Relaxed structures: In0.9375Ga0.0625As/Al0.75Ga0.25Sb on In0.875Al0.125As(001)

Each layer is strained to the substrate's lattice, and an alloy is one quasirandom cell.

A superlattice of the two layers (Al19As24Ga6In23Sb24), relaxed in r2SCAN:
96
Lattice="8.5334 0 0 0 8.5334 0 0 0 37.054" pbc="T T T"
In 0.003 0.004 0.741
In 4.264 0.004 0.747
In 0.003 4.263 0.747
In 4.264 4.263 0.748
As 2.132 0.013 2.288
As 6.402 0.005 2.273
As 2.133 4.253 2.29
As 6.401 4.261 2.275
In 6.401 2.133 3.819
In 2.133 6.4 3.805
In 6.401 6.4 3.8
In 2.133 2.133 3.854
As 4.27 6.4 5.329
As 8.531 6.4 5.33
As 4.288 2.133 5.378
As 8.513 2.133 5.379
In 4.292 4.289 6.889
In 8.508 4.289 6.89
In 4.292 8.51 6.889
In 8.508 8.51 6.89
As 2.134 4.267 8.379
As 2.134 8.532 8.379
As 6.4 4.367 8.473
As 6.4 8.432 8.473
In 2.134 2.133 9.902
In 6.4 2.133 9.902
In 2.134 6.4 9.902
Ga 6.4 6.4 9.903
As 4.367 6.4 11.333
As 8.434 6.4 11.332
As -0.001 2.133 11.425
As 4.268 2.133 11.426
In 4.289 4.291 12.916
In 8.512 4.291 12.915
In 4.289 8.508 12.917
In 8.512 8.508 12.917
As 2.133 4.289 14.427
As 2.134 8.511 14.43
As 6.401 4.271 14.475
As 6.4 8.529 14.478
In 2.135 2.135 15.95
In 6.399 2.135 15.998
In 2.135 6.398 15.99
In 6.399 6.398 16.009
As 0.014 2.133 17.535
As 4.254 2.138 17.534
As 0.006 6.401 17.553
As 4.261 6.396 17.551
Al 4.261 0.004 18.846
Al 0.006 4.263 18.845
Al 0.006 0.004 18.851
Ga 4.261 4.263 18.876
Sb 2.137 0 20.419
Sb 6.396 0.003 20.408
Sb 2.132 4.267 20.423
Sb 6.401 4.264 20.411
Al 2.141 2.131 21.982
Al 6.393 2.131 21.976
Al 2.14 6.402 21.985
Al 6.393 6.402 21.973
Sb 8.532 2.134 23.534
Sb 8.528 6.4 23.537
Sb 4.268 2.133 23.557
Sb 4.271 6.401 23.559
Ga 4.271 0.003 25.11
Al 8.53 0.003 25.101
Ga 4.271 4.265 25.108
Al 8.53 4.264 25.098
Sb 2.141 0 26.658
Sb 6.392 0.006 26.669
Sb 2.139 4.268 26.652
Sb 6.395 4.262 26.663
Al 2.14 2.137 28.217
Ga 6.388 2.137 28.221
Al 2.141 6.397 28.221
Al 6.391 6.397 28.226
Sb 4.271 2.139 29.788
Sb 8.525 2.133 29.768
Sb 0 6.401 29.778
Sb 4.265 6.394 29.798
Al 8.529 0.003 31.342
Ga 4.27 4.263 31.349
Al 8.529 4.264 31.338
Al 4.271 0.002 31.353
Sb 2.131 0.003 32.909
Sb 6.402 -0.001 32.917
Sb 2.137 4.264 32.899
Sb 6.396 4.267 32.907
Al 2.136 2.136 34.476
Al 6.398 2.136 34.481
Al 2.136 6.398 34.473
Al 6.397 6.397 34.484
Sb 0.002 2.137 36.02
Sb 4.265 2.134 36.025
Sb 0.004 6.396 36.025
Sb 4.262 6.4 36.03
